Relaxed structures from a DFT study of these cases:
- Si on Ga's site with added H near the interface of amorphous SiO2 on amorphous InGaZnO4 (model 2)
- Si on Ga's site near the interface of amorphous SiO2 on amorphous InGaZnO4 (model 2)

They can include metastable forms and reference structures, such as a clean host or a free molecule. Learned potentials proposed many of the starting structures, and made any amorphous part.

A periodic cell (Ga19HIn20O150Si36Zn20, charge +2), relaxed in r2SCAN:
246
Lattice="11 0 0 0 11 0 0 0 26.7144" pbc="T T T"
In 0.044 9.029 0.019
In 8.429 5.79 0.053
Zn 9.054 1.167 0.214
O 7.021 1.45 0.173
O 3.573 9.05 0.167
O 7.298 3.948 0.521
Zn 10.771 3.524 0.607
O 6.74 6.903 0.735
Zn 5.895 0.15 0.919
O 6.817 9.475 0.899
O 9.775 10.539 0.946
Ga 2.586 10.506 1.098
Zn 2.707 7.558 1.234
O 9.805 7.799 1.266
Zn 2.417 2.558 1.697
O 3.99 6.235 1.711
O 4.255 0.07 1.81
O 9.607 2.415 1.835
O 1.489 9.172 1.83
O 1.069 4.084 2.023
O 1.638 0.858 2.145
O 9.12 5.346 2.083
In 8.554 9.212 2.193
Zn 10.78 6.543 2.306
Zn 10.615 0.709 2.393
In 7.939 3.482 2.557
In 5.759 6.69 2.58
O 3.524 3.288 3.045
O 1.525 6.825 2.993
In 2.872 5.23 3.189
O 6.648 2.048 3.357
O 7.512 7.687 3.423
Ga 4.596 10.295 3.482
O 9.038 10.812 3.483
O 6.804 5.108 3.638
Ga 1.687 8.588 3.641
O 3.596 8.765 3.723
In 0.088 3.564 3.77
Ga 8.543 6.034 3.798
O 6.397 10.242 3.801
Zn 4.869 2.393 4.054
Zn 1.948 0.78 4.161
Ga 7.505 0.681 4.254
O 0.244 1.633 4.366
O 9.199 4.082 4.406
O 4.471 6.258 4.437
O 10.099 6.777 4.437
O 3.854 0.643 4.523
O 0.975 9.999 4.642
O 1.583 4.62 5.119
Zn 6.935 8.726 5.098
Zn 10.106 0.088 5.165
Ga 5.789 5.178 5.314
Ga 3.785 7.72 5.466
O 8.59 1.341 5.621
O 4.64 3.655 5.649
O 1.871 7.791 5.596
O 5.043 9.054 5.998
In 0.326 6.326 6.076
O 6.703 6.836 6.067
O 8.375 9.628 6.06
Ga 2.828 3.633 6.152
O 6.072 1.065 6.433
In 9.027 3.253 6.384
O 7.096 4.315 6.411
O 2.501 1.818 6.541
Ga 1.157 9.478 6.48
In 4.282 0.101 6.553
O 0.003 10.948 6.949
O 9.637 5.343 7.114
O 4.048 6.678 7.079
Ga 7.868 5.945 7.187
Zn 7.772 0.429 7.256
Zn 6.087 2.821 7.281
Ga 0.864 1.474 7.431
O 2.711 9.949 7.373
O 10.856 2.997 7.453
Zn 5.618 7.787 7.498
O 10.937 8.33 7.462
Ga 9.143 8.939 7.536
O 2.916 4.099 7.944
O 8.002 2.335 8.109
O 1.115 6.079 8.196
O 8.284 7.516 8.334
Ga 3.009 5.941 8.364
Zn 10.946 4.532 8.643
Zn 3.231 2.343 8.693
O 4.41 0.767 8.778
O 8.405 10.199 8.75
H 6.825 4.577 8.944
O 7.172 5.495 8.894
O 5.667 3.461 9.134
O 5.435 8.812 9.053
O 1.57 1.414 9.172
Ga 0.684 7.784 9.224
In 3.549 9.716 9.259
O 2.631 7.701 9.589
Ga 8.484 2.651 9.819
Ga 8.716 6.212 9.777
O 4.123 5.627 9.924
O 0.574 9.557 10.036
Zn 9.895 10.539 9.976
O 9.344 4.368 10.152
O 10.349 7.027 10.236
In 7.134 8.969 10.19
O 9.825 1.47 10.268
Si 4.973 4.282 10.32
Ga 0.537 1.99 10.543
In 5.169 1.169 10.681
O 3.869 3.089 10.802
O 0.901 3.814 10.794
O 7.23 2.058 11.098
O 7.837 7.122 11.142
Ga 3.59 7.072 11.203
O 3.527 10.647 11.169
O 6.13 10.455 11.404
O 8.802 9.714 11.475
O 5.848 4.656 11.64
Ga 2.469 3.956 11.726
In 1.537 10.14 11.795
Zn 10.396 4.678 11.898
O 5.181 7.764 11.936
O 0.921 1.143 12.113
O 2.86 5.682 12.29
In 9.622 7.922 12.259
O 2.615 8.285 12.31
In 7.678 0.324 12.417
Zn 6.886 3.309 12.689
In 6.635 6.392 12.726
O 10.712 6.272 12.857
In 4.342 9.529 12.898
Zn 1.371 7.054 13.255
O 0.242 9.044 13.334
O 6.001 1.771 13.38
O 2.51 3.354 13.426
O 8.01 4.718 13.417
O 10.269 3.478 13.588
O 8.999 0.796 13.808
O 8.113 7.546 13.8
O 2.367 10.484 13.835
In 0.826 2.074 13.951
In 3.369 5.021 14.324
O 5.527 10.442 14.267
O 5.238 6.106 14.374
Si 9.093 4.128 14.537
Si 1.069 9.835 14.526
Si 5.504 0.984 14.74
O 0.095 0.051 15.031
Si 9.445 0.011 15.128
O 2.079 6.464 15.109
O 4.049 1.531 15.206
O 8.805 9.552 15.23
O 8.189 3.058 15.349
Si 8.102 8.11 15.322
O 3.971 8.166 15.486
O 9.737 5.063 15.702
Si 5.242 7.159 15.654
O 1.556 2.492 15.761
O 6.538 8.075 15.751
O 1.389 8.887 15.779
O 6.511 1.224 15.995
Si 2.486 7.741 16.059
Si 3.083 2.385 16.165
O 3.794 3.957 16.181
O 9.093 0.83 16.456
Si 7.9 1.915 16.459
O 8.877 7.318 16.475
O 5.002 6.191 16.92
Si 9.323 5.882 17.057
Si 4.572 4.729 17.452
O 2.602 7.53 17.631
O 3.121 1.9 17.682
O 8.108 5.148 17.832
O 5.844 3.881 17.869
O 7.944 2.499 17.953
O 10.486 6.141 18.144
O 0.716 0.761 18.433
Si 7.342 3.889 18.497
O 3.571 4.843 18.679
Si 1.983 1.747 18.822
Si 2.558 7.917 19.211
O 1.378 3.174 19.269
O 9.839 9.764 19.276
O 2.971 9.451 19.478
Si 10.831 0.032 19.598
Si 10.815 6.533 19.698
O 1.086 7.523 19.713
O 2.864 1.072 20.001
O 7.356 3.919 20.101
O 3.601 7.036 20.054
Si 3.757 5.446 20.188
O 9.91 1.123 20.387
O 9.657 7.409 20.433
O 0.102 5.14 20.49
Si 9.263 8.973 20.621
Si 2.538 10.592 20.558
Si 1.228 3.98 20.668
O 5.226 5.229 20.743
O 0.941 10.486 20.657
O 7.673 9.038 20.985
O 2.621 4.72 21.065
Si 6.489 4.462 21.366
Si 9.381 0.573 21.828
O 0.945 2.854 21.793
O 7.759 0.531 21.926
O 9.801 9.957 21.857
O 3.177 10.472 22.008
O 5.902 3.243 22.247
O 7.352 5.484 22.238
Si 7.226 10.004 22.243
O 5.636 9.866 22.34
O 10.037 1.485 22.987
Si 4.395 10.615 23.035
Si 0.455 2.251 23.198
O 4.875 1.112 23.387
O 9.635 4.987 23.405
O 8.834 7.402 23.36
Si 8.272 5.88 23.504
Si 5.335 2.632 23.61
O 7.831 9.72 23.733
O 1.402 1.217 24.041
O 3.991 3.383 24.191
O 0.48 3.47 24.248
O 0.963 6.004 24.293
Si 8.889 8.665 24.372
O 3.896 9.938 24.408
Si 10.795 4.894 24.497
O 6.489 2.806 24.753
O 3.234 7.357 24.82
O 10.33 9.176 24.816
O 7.56 5.633 24.907
Si 2.081 6.371 25.401
O 5.607 8.322 25.443
Si 4.026 8.665 25.377
Si 1.244 1.269 25.663
Si 3.505 3.533 25.719
O 8.198 8.17 25.796
O 2.781 4.962 25.935
O 10.259 4.915 26.056
O 10.832 1.834 26.232
O 2.426 2.361 26.269
O 1.568 10.805 26.273
Si 6.406 2.909 26.37
Si 6.764 8.245 26.531
O 1.334 7.145 26.617
O 4.801 3.189 26.684

A periodic cell (Ga19HIn20O150Si36Zn20), relaxed in r2SCAN:
246
Lattice="11 0 0 0 11 0 0 0 26.7144" pbc="T T T"
In 8.408 5.774 0.116
In 0.001 9.014 0.087
Zn 9.042 1.136 0.244
O 6.999 1.435 0.153
O 3.522 9.035 0.161
O 7.256 3.936 0.549
Zn 10.737 3.499 0.621
O 6.712 6.898 0.77
O 6.805 9.473 0.935
Zn 5.917 0.175 1.015
O 9.754 10.523 1.013
Ga 2.558 10.502 1.119
Zn 2.671 7.54 1.257
O 9.732 7.784 1.311
Zn 2.375 2.53 1.739
O 3.963 6.218 1.718
O 4.248 0.016 1.816
O 9.55 2.389 1.796
O 1.454 9.157 1.831
O 1.037 4.049 2.018
O 9.083 5.303 2.116
O 1.648 0.829 2.171
In 8.489 9.197 2.298
Zn 10.703 6.553 2.398
Zn 10.581 0.699 2.455
In 7.894 3.404 2.596
In 5.723 6.632 2.625
O 3.544 3.297 2.997
O 1.494 6.817 2.966
In 2.838 5.217 3.208
O 6.611 1.95 3.367
O 7.467 7.599 3.495
Ga 4.577 10.223 3.482
O 8.95 10.778 3.562
O 6.747 5.029 3.664
Ga 1.658 8.571 3.659
O 3.558 8.711 3.73
In 0.052 3.582 3.784
O 6.373 10.14 3.807
Ga 8.493 5.94 3.864
Zn 4.832 2.357 4.05
O 0.161 1.609 4.239
Zn 1.936 0.817 4.292
Ga 7.374 0.625 4.449
O 9.141 4.027 4.409
O 10.07 6.706 4.442
O 3.887 0.585 4.518
O 4.434 6.213 4.463
O 0.947 9.992 4.64
O 1.53 4.618 5.07
Zn 10.114 0.069 5.159
Zn 6.862 8.616 5.168
Ga 5.739 5.094 5.364
Ga 3.723 7.655 5.51
O 4.562 3.606 5.628
O 1.807 7.759 5.586
O 8.646 1.29 5.668
O 5.02 8.944 6.022
Ga 2.748 3.572 6.105
In 0.253 6.307 6.144
O 8.293 9.502 6.131
O 2.335 1.76 6.234
O 6.632 6.665 6.198
O 6.19 0.953 6.263
In 9.042 3.196 6.421
O 7.066 4.171 6.409
In 4.354 0.032 6.536
Ga 1.109 9.462 6.486
O 10.995 10.939 6.947
O 9.583 5.269 7.102
O 3.939 6.609 7.113
Zn 7.865 0.338 7.305
Ga 7.769 5.709 7.349
O 2.705 9.92 7.305
Ga 0.911 1.451 7.422
Zn 6.138 2.679 7.352
O 10.87 2.962 7.451
O 10.882 8.291 7.457
Zn 5.54 7.66 7.593
Ga 9.051 8.756 7.588
O 2.648 4.037 7.872
O 8.001 2.223 8.134
O 1.075 6.107 8.237
Ga 2.945 5.827 8.416
O 8.2 7.308 8.387
O 4.498 0.768 8.614
Zn 0.146 4.422 8.706
O 8.428 10.072 8.788
Zn 3.398 2.528 8.866
O 5.31 3.562 8.888
O 5.475 8.922 8.986
O 1.698 1.404 9.088
O 7.396 4.949 9.134
H 5.622 6.32 9.136
Ga 0.708 7.82 9.242
In 3.553 9.755 9.194
O 2.651 7.755 9.595
Si 5.727 4.916 9.71
Ga 8.59 2.773 9.771
Ga 8.796 6.131 9.842
O 0.59 9.6 10.007
Zn 9.909 10.605 9.966
O 9.955 1.55 10.146
O 3.822 5.389 10.06
O 9.609 4.38 10.184
O 10.354 7.123 10.258
In 7.092 8.961 10.257
Ga 0.708 2.031 10.479
In 5.179 1.218 10.611
O 1.126 3.853 10.739
O 3.705 2.585 10.832
O 7.313 2.13 11.013
O 7.891 7.132 11.144
O 3.551 10.621 11.088
Ga 3.603 7.087 11.18
O 5.983 4.821 11.37
O 6.154 10.543 11.396
Ga 2.889 4.088 11.461
O 8.809 9.767 11.49
O 5.25 7.81 11.832
In 1.583 10.163 11.758
Zn 10.695 4.712 11.888
O 0.87 1.123 12.057
In 9.671 7.972 12.244
O 2.692 8.351 12.329
In 7.737 0.441 12.358
O 2.887 5.794 12.355
Zn 6.854 3.411 12.478
In 6.674 6.414 12.706
In 4.418 9.606 12.801
O 10.776 6.329 12.86
Zn 1.439 7.111 13.243
O 2.659 3.437 13.252
O 0.296 9.098 13.324
O 6.122 1.865 13.368
O 7.998 4.717 13.418
O 10.34 3.528 13.555
O 9.004 0.82 13.827
In 1.012 2.185 13.79
O 8.162 7.563 13.796
O 2.403 10.587 13.806
O 5.554 10.514 14.223
In 3.364 5.054 14.288
O 5.267 6.158 14.352
Si 9.134 4.145 14.485
Si 1.121 9.914 14.501
Si 5.578 1.058 14.687
O 0.141 0.102 15.037
Si 9.501 0.039 15.12
O 2.111 6.503 15.139
O 4.122 1.609 15.166
O 8.892 9.559 15.237
Si 8.147 8.142 15.307
O 8.299 3.077 15.372
O 4.018 8.21 15.508
O 1.636 2.615 15.645
Si 5.288 7.204 15.629
O 9.758 5.115 15.656
O 6.575 8.135 15.724
O 1.462 8.962 15.758
O 6.553 1.267 15.979
Si 2.526 7.793 16.047
Si 3.14 2.451 16.106
O 3.859 4.011 16.171
Si 7.956 1.928 16.444
O 9.122 0.817 16.475
O 8.868 7.337 16.496
O 5.083 6.239 16.915
Si 9.353 5.896 17.024
Si 4.628 4.782 17.431
O 3.11 1.924 17.616
O 2.627 7.575 17.629
O 8.176 5.141 17.846
O 5.88 3.922 17.89
O 7.962 2.497 17.956
O 10.524 6.165 18.116
O 0.726 0.779 18.409
Si 7.383 3.894 18.497
O 3.607 4.887 18.651
Si 2 1.766 18.772
O 1.394 3.186 19.248
Si 2.582 7.937 19.204
O 9.868 9.771 19.267
O 2.994 9.469 19.488
Si 10.846 0.053 19.576
Si 10.841 6.546 19.671
O 1.11 7.539 19.714
O 2.894 1.094 19.947
O 7.381 3.927 20.11
O 3.62 7.056 20.058
Si 3.781 5.463 20.167
O 9.91 1.132 20.363
O 9.682 7.416 20.419
O 0.125 5.151 20.468
Si 2.562 10.63 20.541
Si 1.247 3.987 20.649
Si 9.288 8.98 20.61
O 0.964 10.534 20.645
O 5.243 5.236 20.738
O 2.643 4.726 21.036
O 7.698 9.039 20.98
Si 6.496 4.458 21.369
Si 9.392 0.58 21.808
O 0.964 2.865 21.78
O 9.825 9.968 21.842
O 7.771 0.528 21.912
O 3.204 10.53 21.991
O 5.892 3.236 22.24
Si 7.242 10.001 22.24
O 7.335 5.475 22.272
O 5.65 9.865 22.33
O 10.042 1.505 22.957
Si 4.412 10.614 23.038
Si 0.464 2.26 23.188
O 4.91 1.101 23.41
O 9.619 4.982 23.415
O 8.814 7.398 23.385
Si 8.258 5.873 23.539
Si 5.336 2.635 23.618
O 7.846 9.725 23.728
O 1.393 1.214 24.031
O 3.978 3.369 24.183
O 0.479 3.478 24.234
O 0.941 6.004 24.296
Si 8.871 8.657 24.406
O 3.892 9.909 24.384
Si 10.779 4.89 24.512
O 6.489 2.832 24.754
O 3.221 7.346 24.814
O 7.561 5.63 24.946
O 10.311 9.158 24.861
Si 2.063 6.37 25.405
Si 4.004 8.655 25.388
O 5.587 8.321 25.476
Si 1.224 1.258 25.662
Si 3.481 3.518 25.716
O 8.161 8.176 25.814
O 2.769 4.954 25.917
O 10.236 4.899 26.062
O 10.803 1.821 26.202
O 2.4 2.356 26.251
O 1.552 10.801 26.273
Si 6.389 2.9 26.377
O 1.312 7.138 26.614
Si 6.74 8.244 26.576
O 4.78 3.169 26.668

A periodic cell (Ga19HIn20O150Si36Zn20, charge +2), relaxed in r2SCAN:
246
Lattice="11 0 0 0 11 0 0 0 26.7144" pbc="T T T"
In 0.025 9.028 0.018
In 8.42 5.778 0.058
Zn 9.037 1.163 0.209
O 7.001 1.449 0.184
O 3.558 9.046 0.162
O 7.275 3.95 0.542
Zn 10.761 3.51 0.61
O 6.739 6.899 0.735
Zn 5.881 0.143 0.93
O 6.805 9.47 0.896
O 9.76 10.539 0.954
Ga 2.57 10.503 1.088
Zn 2.693 7.555 1.231
O 9.785 7.797 1.266
Zn 2.407 2.559 1.694
O 3.976 6.231 1.707
O 4.236 0.062 1.81
O 9.585 2.404 1.819
O 1.468 9.169 1.82
O 1.054 4.083 2.027
O 1.624 0.858 2.126
O 9.111 5.338 2.09
In 8.537 9.217 2.197
Zn 10.769 6.524 2.28
Zn 10.593 0.715 2.396
In 7.934 3.466 2.569
In 5.75 6.669 2.57
O 3.521 3.294 3.032
O 1.506 6.816 2.983
In 2.867 5.231 3.199
O 6.637 2.055 3.392
O 7.497 7.674 3.423
Ga 4.578 10.296 3.486
O 9.014 10.8 3.51
O 6.796 5.095 3.646
Ga 1.645 8.584 3.63
O 3.558 8.773 3.719
In 0.1 3.582 3.793
Ga 8.532 6.022 3.806
O 6.385 10.242 3.763
Zn 1.941 0.772 4.131
Zn 4.848 2.404 4.067
Ga 7.47 0.68 4.301
O 0.246 1.638 4.34
O 9.196 4.067 4.415
O 4.469 6.269 4.428
O 10.075 6.775 4.446
O 3.836 0.647 4.52
O 0.962 10.004 4.636
Zn 6.922 8.727 5.049
Zn 10.139 0.102 5.15
O 1.581 4.621 5.153
Ga 5.775 5.165 5.311
Ga 3.744 7.744 5.43
O 8.617 1.312 5.637
O 1.822 7.787 5.574
O 4.613 3.674 5.661
O 5.042 9.078 5.953
In 0.282 6.313 6.079
O 6.704 6.774 6.089
O 8.297 9.584 6.116
Ga 2.822 3.653 6.226
O 6.1 1.044 6.359
In 9.049 3.218 6.395
O 7.08 4.27 6.425
Ga 1.143 9.457 6.486
In 4.24 0.165 6.566
O 2.538 1.833 6.573
O 0.023 10.94 6.936
O 3.995 6.744 7.044
O 9.603 5.279 7.132
Zn 7.782 0.377 7.248
Ga 7.821 5.838 7.247
Zn 6.13 2.77 7.288
O 10.902 2.976 7.432
Zn 5.635 7.842 7.37
O 2.728 9.859 7.376
Ga 0.904 1.445 7.455
O 10.896 8.312 7.467
Ga 9.092 8.845 7.552
O 2.91 4.16 8.024
O 8.016 2.278 8.127
O 1.068 6.092 8.163
Ga 2.971 6.004 8.333
O 8.266 7.381 8.344
Zn 10.989 4.488 8.643
O 4.483 0.634 8.717
O 8.372 10.106 8.775
Zn 3.267 2.395 8.869
O 7.198 5.268 9.044
O 5.495 3.315 9.126
O 5.398 8.438 9.146
O 1.632 1.323 9.153
Ga 0.651 7.745 9.235
In 3.626 9.69 9.248
H 5.08 6.85 9.442
O 4.701 5.915 9.608
O 2.63 7.505 9.673
Ga 8.63 2.644 9.795
Si 5.886 4.717 9.83
Ga 8.747 6.174 9.817
Zn 9.855 10.524 10.013
O 9.962 1.446 10.146
O 9.472 4.363 10.133
O 0.521 9.48 10.051
In 7.098 8.993 10.23
O 10.347 7.008 10.288
In 5.385 1.422 10.476
Ga 0.668 1.931 10.559
O 3.666 2.505 10.83
O 1.028 3.754 10.832
O 7.396 2.104 11.103
O 7.817 7.124 11.133
O 3.438 10.336 11.174
O 6.104 10.599 11.215
Ga 3.542 7.108 11.34
O 6.104 4.702 11.439
O 8.747 9.722 11.524
Ga 2.719 3.76 11.667
In 1.488 10.048 11.805
Zn 10.581 4.651 11.891
O 5.17 7.825 11.99
O 0.875 1.051 12.148
O 3.241 5.478 12.118
In 9.595 7.921 12.258
In 7.543 0.293 12.504
O 2.529 8.129 12.501
Zn 7.016 3.362 12.618
In 6.639 6.406 12.744
O 10.665 6.253 12.893
In 4.26 9.543 12.979
O 6.077 1.908 13.406
O 2.464 3.404 13.439
O 0.206 9.038 13.386
O 8.015 4.772 13.483
Zn 1.214 7.086 13.47
O 10.267 3.483 13.582
O 8.957 0.757 13.819
O 8.101 7.587 13.806
In 0.83 2.092 13.931
O 2.382 10.443 13.865
O 5.646 10.544 14.116
In 3.384 5.042 14.264
O 5.245 6.13 14.371
Si 9.12 4.153 14.553
Si 1.062 9.841 14.557
Si 5.557 1.067 14.709
O 0.098 0.063 15.04
Si 9.445 0.012 15.142
O 4.074 1.524 15.179
O 2.101 6.441 15.164
Si 8.099 8.121 15.338
O 8.837 9.542 15.291
O 8.243 3.078 15.387
O 3.972 8.192 15.476
O 9.796 5.076 15.714
Si 5.247 7.179 15.651
O 6.526 8.118 15.748
O 1.573 2.456 15.75
O 1.376 8.864 15.793
O 6.533 1.242 15.995
Si 3.105 2.39 16.137
O 3.82 3.962 16.148
Si 2.502 7.747 16.084
O 9.11 0.832 16.474
Si 7.926 1.925 16.473
O 8.837 7.289 16.483
O 5.002 6.208 16.909
Si 9.349 5.878 17.067
Si 4.584 4.734 17.429
O 3.147 1.915 17.661
O 2.637 7.562 17.652
O 5.868 3.91 17.859
O 8.162 5.121 17.858
O 7.939 2.481 17.977
O 10.516 6.181 18.138
O 0.738 0.762 18.415
Si 7.357 3.881 18.51
O 3.58 4.849 18.655
Si 2.003 1.755 18.796
O 1.385 3.175 19.249
Si 2.586 7.929 19.238
O 9.861 9.767 19.265
O 3.001 9.459 19.509
Si 10.847 0.042 19.583
Si 10.836 6.547 19.701
O 1.113 7.531 19.732
O 2.885 1.086 19.98
O 7.364 3.906 20.114
O 3.628 7.032 20.061
Si 3.768 5.437 20.172
O 9.916 1.129 20.366
O 9.675 7.419 20.434
O 0.111 5.142 20.477
Si 9.276 8.982 20.611
Si 2.554 10.618 20.562
Si 1.234 3.977 20.651
O 5.232 5.206 20.729
O 0.956 10.508 20.651
O 2.628 4.716 21.045
O 7.684 9.044 20.968
Si 6.491 4.452 21.372
Si 9.384 0.582 21.808
O 0.952 2.855 21.78
O 9.81 9.968 21.844
O 7.762 0.536 21.905
O 3.18 10.521 22.018
O 7.34 5.486 22.244
Si 7.228 10.009 22.224
O 5.905 3.236 22.258
O 5.636 9.874 22.32
O 10.034 1.497 22.967
Si 4.406 10.621 23.039
Si 0.455 2.255 23.185
O 4.902 1.105 23.422
O 9.62 4.981 23.407
O 8.828 7.402 23.36
Si 8.263 5.881 23.508
Si 5.34 2.634 23.625
O 7.829 9.723 23.715
O 1.393 1.216 24.032
O 3.986 3.378 24.192
O 0.478 3.472 24.237
O 0.944 6.006 24.294
Si 8.88 8.669 24.366
O 3.9 9.924 24.399
Si 10.783 4.888 24.497
O 6.488 2.824 24.77
O 3.217 7.352 24.819
O 10.32 9.182 24.813
O 7.553 5.639 24.912
Si 2.064 6.367 25.401
O 5.595 8.305 25.445
Si 4.016 8.656 25.374
Si 1.229 1.264 25.654
Si 3.49 3.529 25.717
O 8.188 8.18 25.79
O 2.765 4.957 25.931
O 10.249 4.902 26.057
O 10.816 1.828 26.22
O 2.41 2.357 26.263
O 1.554 10.799 26.261
Si 6.388 2.91 26.386
Si 6.757 8.241 26.529
O 1.317 7.138 26.619
O 4.781 3.186 26.689

A periodic cell (Ga19HIn20O150Si36Zn20, charge +2), relaxed in r2SCAN:
246
Lattice="11 0 0 0 11 0 0 0 26.7144" pbc="T T T"
O 4.77 3.117 -0.001
In 8.332 5.713 0.053
O 1.324 6.984 0.088
In 10.997 9.12 0.082
O 6.991 1.408 0.199
O 3.586 9.129 0.167
Zn 8.987 1.168 0.257
Zn 10.697 3.459 0.61
O 7.248 3.914 0.566
O 6.711 6.882 0.736
O 6.841 9.456 0.921
Zn 5.892 0.106 0.99
O 9.749 10.588 1.024
Ga 2.566 10.575 1.108
Zn 2.788 7.677 1.26
O 9.861 7.858 1.342
Zn 2.339 2.636 1.702
Zn 0.017 6.336 1.699
O 3.98 6.298 1.738
O 4.232 0.099 1.83
O 9.531 2.434 1.839
O 1.503 9.187 1.803
O 0.962 4.191 1.982
O 1.608 0.912 2.119
O 9.132 5.386 2.112
In 8.565 9.245 2.277
Zn 10.551 0.779 2.47
In 5.784 6.696 2.606
In 7.935 3.529 2.652
O 3.413 3.369 3.071
O 1.342 6.804 3.079
In 2.846 5.343 3.234
O 6.612 2.118 3.426
O 7.522 7.715 3.438
Ga 4.564 10.296 3.499
Ga 1.583 8.581 3.621
O 8.952 10.881 3.559
O 6.837 5.153 3.684
O 3.522 8.777 3.683
In 0.12 3.656 3.825
Ga 8.644 6.114 3.84
O 6.37 10.274 3.776
Zn 4.804 2.458 4.019
Zn 1.938 0.811 4.146
O 0.236 1.689 4.295
Ga 7.383 0.75 4.426
O 4.479 6.31 4.417
O 3.842 0.679 4.493
O 9.26 4.194 4.508
O 0.93 10.035 4.595
O 9.78 6.938 4.998
O 1.578 4.695 5.149
Zn 6.926 8.753 5.087
Zn 10.082 0.177 5.16
Ga 5.78 5.219 5.328
Ga 3.749 7.784 5.416
O 4.611 3.717 5.644
O 1.844 7.845 5.589
O 8.632 1.454 5.667
O 5.005 9.117 5.939
O 6.645 6.859 6.123
O 8.289 9.681 6.112
Ga 2.82 3.666 6.152
In 0.337 6.388 6.157
O 6.148 1.063 6.291
O 2.514 1.849 6.425
Ga 1.136 9.527 6.443
In 4.274 0.194 6.535
In 9.042 3.352 6.51
O 7.058 4.34 6.468
O 0.007 0.002 6.903
O 4.027 6.702 6.998
Zn 7.844 0.459 7.28
Zn 6.136 2.784 7.298
O 10.971 3.075 7.338
O 2.696 9.982 7.329
Ga 0.926 1.493 7.365
Ga 7.62 5.928 7.383
Zn 5.553 7.876 7.441
O 10.931 8.389 7.486
Ga 9.104 8.888 7.509
O 9.398 5.32 7.649
O 2.749 4.162 7.965
O 8.005 2.347 8.162
O 1.122 6.155 8.162
Ga 3.038 6.066 8.348
O 8.26 7.503 8.421
Zn 0.769 4.25 8.635
O 4.479 0.723 8.678
O 8.447 10.191 8.747
Zn 3.383 2.466 8.857
O 5.395 3.333 9.045
O 1.63 1.502 9.077
O 6.753 5.58 9.082
O 5.433 8.769 9.055
Ga 0.756 7.904 9.212
In 3.591 9.77 9.201
Ga 9.232 6.027 9.441
O 2.67 7.723 9.544
Si 5.581 4.735 9.838
O 4.195 5.658 9.823
Ga 8.541 2.675 9.864
O 0.604 9.629 10.034
Zn 9.892 10.565 10.007
In 7.175 8.973 10.118
O 9.916 1.497 10.191
O 10.468 7.102 10.249
H 7.252 6.451 10.28
O 9.206 4.375 10.376
Ga 0.641 1.968 10.521
In 5.186 1.249 10.639
O 0.981 3.838 10.689
O 3.651 2.633 10.838
O 7.794 6.966 10.962
O 7.273 2.012 11.085
O 3.547 10.598 11.118
Ga 3.68 7.044 11.165
O 6.124 10.466 11.316
O 5.962 4.678 11.444
O 8.781 9.63 11.467
Ga 2.655 3.89 11.628
In 1.601 10.139 11.788
Zn 10.435 4.62 11.92
O 5.274 7.736 11.906
O 0.905 1.114 12.101
O 2.963 5.638 12.211
In 9.722 7.906 12.219
O 2.689 8.247 12.27
In 7.596 0.268 12.465
Zn 6.903 3.319 12.559
In 6.674 6.327 12.728
O 10.776 6.246 12.826
In 4.419 9.525 12.803
Zn 1.449 7.018 13.186
O 0.305 9.021 13.298
O 6.049 1.827 13.399
O 2.445 3.399 13.38
O 7.972 4.675 13.482
O 10.251 3.432 13.572
O 8.177 7.504 13.699
O 8.99 0.716 13.788
O 2.42 10.461 13.815
In 0.851 2.073 13.921
O 5.621 10.466 14.16
In 3.364 4.993 14.283
O 5.235 6.064 14.332
Si 9.089 4.064 14.548
Si 1.115 9.82 14.5
Si 5.54 0.993 14.714
O 0.123 0.029 14.992
O 2.104 6.456 15.072
Si 9.474 10.945 15.1
O 4.069 1.495 15.184
Si 8.145 8.041 15.241
O 8.9 9.454 15.186
O 8.241 2.977 15.385
O 4.005 8.144 15.472
Si 5.267 7.125 15.602
O 6.565 8.046 15.612
O 1.586 2.468 15.736
O 9.773 4.993 15.7
O 1.425 8.879 15.761
O 6.517 1.171 16.003
Si 2.515 7.724 16.027
Si 3.111 2.365 16.14
O 3.832 3.934 16.149
O 9.092 0.719 16.45
O 8.833 7.216 16.422
Si 7.921 1.828 16.471
O 5.072 6.163 16.883
Si 9.345 5.819 17.043
Si 4.623 4.703 17.414
O 2.627 7.496 17.599
O 3.143 1.893 17.663
O 5.886 3.841 17.836
O 8.176 5.055 17.858
O 7.955 2.403 17.973
O 10.501 6.157 18.118
O 0.733 0.756 18.417
Si 7.37 3.809 18.497
O 3.625 4.824 18.646
Si 2.005 1.738 18.801
Si 2.592 7.897 19.174
O 1.398 3.16 19.263
O 9.854 9.762 19.272
O 2.995 9.436 19.434
Si 10.853 0.026 19.584
Si 10.841 6.531 19.675
O 1.125 7.503 19.691
O 2.886 1.058 19.977
O 3.646 7.025 20.013
O 7.35 3.842 20.103
Si 3.792 5.433 20.153
O 9.939 1.119 20.382
O 9.698 7.408 20.432
O 0.116 5.133 20.464
Si 2.566 10.572 20.521
Si 9.295 8.969 20.622
O 0.969 10.467 20.632
Si 1.247 3.981 20.652
O 5.248 5.203 20.739
O 2.642 4.727 21.029
O 7.709 9.018 21
Si 6.502 4.424 21.363
Si 9.401 0.572 21.82
O 0.964 2.883 21.807
O 7.779 0.514 21.927
O 9.833 9.959 21.856
O 3.22 10.445 21.963
O 7.388 5.453 22.209
O 5.91 3.232 22.278
Si 7.259 9.985 22.255
O 5.671 9.831 22.356
O 10.037 1.508 22.973
Si 4.414 10.582 23.015
Si 0.453 2.269 23.199
O 4.891 1.076 23.386
O 9.643 4.98 23.431
O 8.834 7.383 23.374
Si 8.269 5.86 23.497
Si 5.339 2.598 23.627
O 7.867 9.71 23.749
O 1.382 1.216 24.041
O 3.981 3.329 24.207
O 0.477 3.473 24.276
O 0.951 6.006 24.398
Si 8.899 8.636 24.396
O 3.873 9.887 24.365
Si 10.784 4.89 24.539
O 6.474 2.775 24.789
O 7.525 5.597 24.882
O 10.341 9.139 24.857
O 3.188 7.347 24.958
Si 4.023 8.673 25.395
Si 2.076 6.311 25.517
O 5.604 8.328 25.465
Si 1.197 1.258 25.66
Si 3.493 3.47 25.734
O 8.197 8.128 25.81
O 2.801 4.904 25.975
O 10.221 4.912 26.097
O 10.775 1.809 26.219
O 2.381 2.336 26.278
O 1.525 10.796 26.272
Si 6.377 2.86 26.407
Si 6.769 8.238 26.551
